Relaxed surfaces of CaIrPSi2 (I4mm)

Miller indices refer to the conventional cell with roughly a = 4.1 Å, c = 9.8 Å. A slab's termination, or an adsorbate's site, needn't be the most stable one. Unless it was free, the lattice is the bulk crystal's, which may come from another functional.

A (100) slab (6 Ca, 6 Ir, 6 P and 12 Si atoms), relaxed in PBEsol:
30
Lattice="4.1586 0 0 0 9.6854 0 0 0 25.4164" pbc="T T F"
Si 0 2.181 7.417
P 2.079 0.809 7.484
Si 0 7.171 7.541
Ir 2.079 8.225 7.63
Ca 2.079 4.87 7.655
Si 2.079 2.227 9.468
Ir 0 3.326 9.497
P 0 5.659 9.62
Si 2.079 7.13 9.629
Ca 0 9.635 9.66
P 2.079 0.828 11.608
Si 0 2.306 11.607
Ca 2.079 4.82 11.651
Si 0 7.109 11.732
Ir 2.079 8.195 11.711
Si 2.079 2.266 13.685
Ir 0 3.353 13.706
P 0 5.67 13.809
Si 2.079 7.148 13.809
Ca 0 9.663 13.765
P 2.079 0.816 15.796
Si 0 2.287 15.788
Ca 2.079 4.793 15.757
Si 0 7.07 15.949
Ir 2.079 8.169 15.919
Ca 0 0.027 17.761
Ir 0 3.383 17.787
Si 2.079 2.328 17.875
P 0 5.651 17.932
Si 2.079 7.023 17.999

A (101) slab (8 Ca, 8 Ir, 8 P and 16 Si atoms), relaxed in PBEsol with the first 18 atoms held:
40
Lattice="5.6655 0 0 -2.6131 7.7367 0 0 0 30.3049" pbc="T T F"
Si 1.173 1.772 12.231
Si 2.7 5.641 12.231
Ir 2.867 3.339 12.66
Ir -1.272 7.208 12.66
P -0.828 2.562 13.57
P 0.698 6.43 13.57
Si 5.313 0.139 14.141
Si 1.173 4.008 14.141
Ca 2.601 1.209 15.152
Ca -1.539 5.078 15.152
Si -0.353 2.374 16.052
Si 1.173 6.243 16.052
Ir 5.48 0.073 16.482
Ir 1.341 3.941 16.482
P 3.311 3.164 17.391
P -0.828 7.033 17.391
Si 3.787 0.741 17.963
Si -0.353 4.61 17.963
Ca 5.546 0.049 7.797
Si 2.706 1.201 8.493
Si -1.472 5.017 8.542
Ir 4.379 2.739 8.941
Ir 0.196 6.637 8.875
P 0.727 2.027 9.722
P 2.153 5.773 9.685
Si 2.656 3.434 10.294
Si -1.458 7.262 10.343
Ca 4.129 0.603 11.326
Ca -0.013 4.48 11.335
Ca 1.075 1.821 18.906
Ca 2.623 5.641 18.929
Si -0.37 6.854 19.86
Si 3.799 2.98 20.061
Ir 3.952 0.659 20.277
Ir -0.162 4.554 20.304
P -2.276 7.694 21.049
P 1.784 3.606 21.122
Si 2.201 1.301 21.789
Si -1.719 5.443 21.868
Ca 1.242 6.241 22.457

A (103) slab (6 Ca, 6 Ir, 6 P and 12 Si atoms), relaxed in PBEsol with the first 10 atoms held:
30
Lattice="4.1586 0 0 -2.0793 7.897 0 0 0 29.0459" pbc="T T F"
Si 0 2.717 12.61
P 0 0.186 12.741
Ca 0 5.93 13.359
Ir 2.079 3.384 13.47
Si 2.079 1.074 13.885
Si 2.079 7.329 15.16
P 2.079 4.798 15.291
Ca 0 2.646 15.91
Ir 2.079 0.1 16.021
Si 0 5.686 16.436
Si 2.079 1.218 7.686
P 0 6.711 7.652
Ca 2.079 4.517 8.241
Ir 0 1.96 8.484
Si 2.079 7.544 8.712
Si 0 6.07 10.016
P 0 3.506 10.144
Ca 2.079 1.312 10.833
Ir 2.079 6.667 10.928
Si 2.079 4.361 11.326
Si 2.079 4.034 17.701
P 2.079 1.485 17.886
Ca 2.079 7.252 18.385
Ir 0 4.712 18.575
Si 0 2.399 18.993
Si 2.079 0.669 20.334
P 0 6.182 20.351
Ca 2.079 3.979 20.923
Ir 0 1.322 21.017
Si 2.079 6.94 21.618

A (110) slab (5 Ca, 5 Ir, 5 P and 10 Si atoms), relaxed in PBEsol with the first 10 atoms held:
25
Lattice="5.6655 0 0 -2.6131 5.0269 0 0 0 28.2524" pbc="T T F"
Si 2.7 0.081 11.921
Si 4.226 2.594 11.921
Ca 5.653 0.008 13.391
P 2.224 2.09 13.391
Ir 0.254 3.286 13.391
Si 2.7 0.081 14.861
Si 4.226 2.594 14.861
Ir 4.393 0.772 16.332
Ca 1.514 2.521 16.332
P -1.915 4.603 16.332
P 2.317 2.033 7.619
Ca -2.574 5.003 7.647
Ir 0.407 3.193 7.737
Si 2.767 0.099 8.908
Si 4.241 2.526 8.908
P -1.899 4.593 10.445
Ir 4.404 0.766 10.472
Ca 1.501 2.529 10.478
Si 2.696 0.083 17.786
Si 4.222 2.597 17.786
Ca 5.665 0.001 19.235
P 2.146 2.137 19.249
Ir 0.193 3.323 19.317
Si 2.883 0.305 20.529
Si 4.111 2.328 20.529
